Relaxed surfaces of Pd3Se8 (R-3)

Miller indices refer to the conventional cell with roughly a = 8.7 Å, c = 10.6 Å. A slab's termination, or an adsorbate's site, needn't be the most stable one. Unless it was free, the lattice is the bulk crystal's, which may come from another functional.

A (10-11) slab (6 Pd and 16 Se atoms), relaxed in RPBE with the first 11 atoms held:
22
Lattice="6.3131 0 0 -0.1979 6.31 0 0 0 25.1679" pbc="T T F"
Se 5.054 5.215 10.304
Se 3.372 2.048 10.358
Pd 5.818 2.747 11.012
Pd 2.563 5.902 11.012
Se 0.269 0.278 11.721
Se 1.952 3.445 11.666
Se 5.066 3.334 13.447
Se 3.382 0.165 13.499
Pd 5.62 5.799 14.166
Se 1.744 5.124 14.832
Se 0.059 1.954 14.885
Se 5.374 3.759 7.104
Se 3.682 0.484 7.228
Pd 5.817 6.132 7.952
Se 1.991 5.422 8.426
Se 0.282 2.274 8.481
Se 4.927 5.027 17.04
Se 3.339 1.881 17.109
Pd 5.791 2.603 17.531
Pd 2.437 5.751 17.508
Se 0.269 0.239 18.252
Se 1.808 3.39 18.28

A (10-11) slab (6 Pd and 16 Se atoms), relaxed in RPBE with the first 11 atoms held:
22
Lattice="6.3131 0 0 -0.1979 6.31 0 0 0 25.1679" pbc="T T F"
Se 5.374 3.759 5.854
Se 3.682 0.484 5.978
Pd 5.817 6.132 6.702
Se 0.282 2.274 7.231
Se 1.991 5.422 7.176
Se 3.372 2.048 9.108
Se 5.054 5.215 9.054
Pd 5.818 2.747 9.762
Pd 2.563 5.902 9.762
Se 1.952 3.445 10.416
Se 0.269 0.278 10.471
Se 5.046 3.282 12.244
Se 3.359 0.121 12.303
Pd 5.617 5.737 12.867
Se 1.678 5.126 13.608
Se -0.047 1.826 13.675
Se 3.266 1.757 15.969
Se 4.837 4.891 15.95
Pd 5.699 2.481 16.425
Pd 2.363 5.636 16.402
Se 0.193 0.124 17.12
Se 1.722 3.272 17.135

A (10-11) slab with H added as an adsorbate (1 H, 6 Pd and 16 Se atoms), relaxed in RPBE with the first 11 atoms held:
23
Lattice="6.3131 0 0 -0.1979 6.31 0 0 0 25.1679" pbc="T T F"
Se 1.808 3.39 5.638
Se 0.269 0.239 5.666
Pd 5.791 2.603 6.387
Pd 2.437 5.751 6.41
Se 3.339 1.881 6.808
Se 4.927 5.027 6.878
Se 0.059 1.954 9.033
Se 1.744 5.124 9.086
Pd 5.62 5.799 9.752
Se 3.382 0.165 10.418
Se 5.066 3.334 10.471
Se 0.296 0.328 12.17
Se 1.98 3.488 12.281
Pd 5.846 2.784 12.911
Pd 2.6 5.946 12.928
Se 3.41 2.085 13.575
Se 5.08 5.219 13.55
Se 0.292 2.227 15.412
Se 1.934 5.455 15.474
Pd 5.844 6.085 16.016
H 3.551 1.662 16.451
Se 5.507 3.705 16.904
Se 3.724 0.263 16.963

A (10-11) slab with H added as an adsorbate (1 H, 6 Pd and 16 Se atoms), relaxed in RPBE with the first 11 atoms held:
23
Lattice="6.3131 0 0 -0.1979 6.31 0 0 0 25.1679" pbc="T T F"
Se 5.374 3.759 5.854
Se 3.682 0.484 5.978
Pd 5.817 6.132 6.702
Se 0.282 2.274 7.231
Se 1.991 5.422 7.176
Se 3.372 2.048 9.108
Se 5.054 5.215 9.054
Pd 5.818 2.747 9.762
Pd 2.563 5.902 9.762
Se 1.952 3.445 10.416
Se 0.269 0.278 10.471
Se 3.309 0.097 12.337
Se 5.043 3.356 12.269
Pd 5.582 5.735 12.89
H 1.208 2.023 13.348
Se 1.609 5.175 13.699
Se 6.128 1.79 13.831
Se 2.92 1.441 18.393
Se 4.428 4.577 18.406
Pd 5.289 2.216 18.96
Pd 2.03 5.37 18.958
Se 1.341 2.993 19.534
Se 5.948 6.163 19.51

A (10-11) slab (6 Pd and 16 Se atoms), relaxed in RPBE with the first 11 atoms held:
22
Lattice="6.3131 0 0 -0.1979 6.31 0 0 0 25.1679" pbc="T T F"
Se 1.808 3.39 5.638
Se 0.269 0.239 5.666
Pd 5.791 2.603 6.387
Pd 2.437 5.751 6.41
Se 3.339 1.881 6.808
Se 4.927 5.027 6.878
Se 0.059 1.954 9.033
Se 1.744 5.124 9.086
Pd 5.62 5.799 9.752
Se 3.382 0.165 10.418
Se 5.066 3.334 10.471
Se 0.3 0.32 12.18
Se 1.975 3.468 12.271
Pd 5.832 2.776 12.928
Pd 2.586 5.924 12.931
Se 3.373 2.064 13.626
Se 5.076 5.223 13.58
Se 0.303 2.296 15.439
Se 2.012 5.442 15.499
Pd 5.84 6.151 15.951
Se 3.711 0.505 16.688
Se 5.395 3.784 16.815

A (10-11) slab with O2H added as an adsorbate (1 H, 2 O, 6 Pd and 16 Se atoms), relaxed in RPBE with the first 11 atoms held:
25
Lattice="6.3131 0 0 -0.1979 6.31 0 0 0 25.1679" pbc="T T F"
Se 1.808 3.39 5.638
Se 0.269 0.239 5.666
Pd 5.791 2.603 6.387
Pd 2.437 5.751 6.41
Se 3.339 1.881 6.808
Se 4.927 5.027 6.878
Se 0.059 1.954 9.033
Se 1.744 5.124 9.086
Pd 5.62 5.799 9.752
Se 3.382 0.165 10.418
Se 5.066 3.334 10.471
Se 0.301 0.347 12.174
Se 1.987 3.507 12.3
Pd 5.856 2.814 12.92
Pd 2.598 5.952 12.939
Se 3.431 2.092 13.588
Se 5.079 5.245 13.551
Se 0.291 2.337 15.432
Se 1.911 5.503 15.541
Pd 5.788 6.195 16.013
Se 3.683 0.588 16.771
Se 5.412 3.799 16.865
O 3.509 5.949 18.406
H 1.748 5.568 19.031
O 2.553 0.004 19.226

A (10-11) slab with O2H added as an adsorbate (1 H, 2 O, 6 Pd and 16 Se atoms), relaxed in RPBE with the first 11 atoms held:
25
Lattice="6.3131 0 0 -0.1979 6.31 0 0 0 25.1679" pbc="T T F"
Se 1.808 3.39 5.638
Se 0.269 0.239 5.666
Pd 5.791 2.603 6.387
Pd 2.437 5.751 6.41
Se 3.339 1.881 6.808
Se 4.927 5.027 6.878
Se 0.059 1.954 9.033
Se 1.744 5.124 9.086
Pd 5.62 5.799 9.752
Se 3.382 0.165 10.418
Se 5.066 3.334 10.471
Se 0.308 0.326 12.158
Se 1.991 3.444 12.235
Pd 5.848 2.76 12.911
Pd 2.572 5.923 12.899
Se 3.372 2.059 13.601
Se 5.088 5.233 13.606
Se 0.274 2.194 15.329
Se 1.983 5.299 15.351
Pd 5.812 5.99 15.956
Se 3.605 0.22 16.72
Se 5.244 3.551 16.678
O 0.448 0.193 17.85
H 6.002 1.784 18.547
O 5.856 0.825 18.729
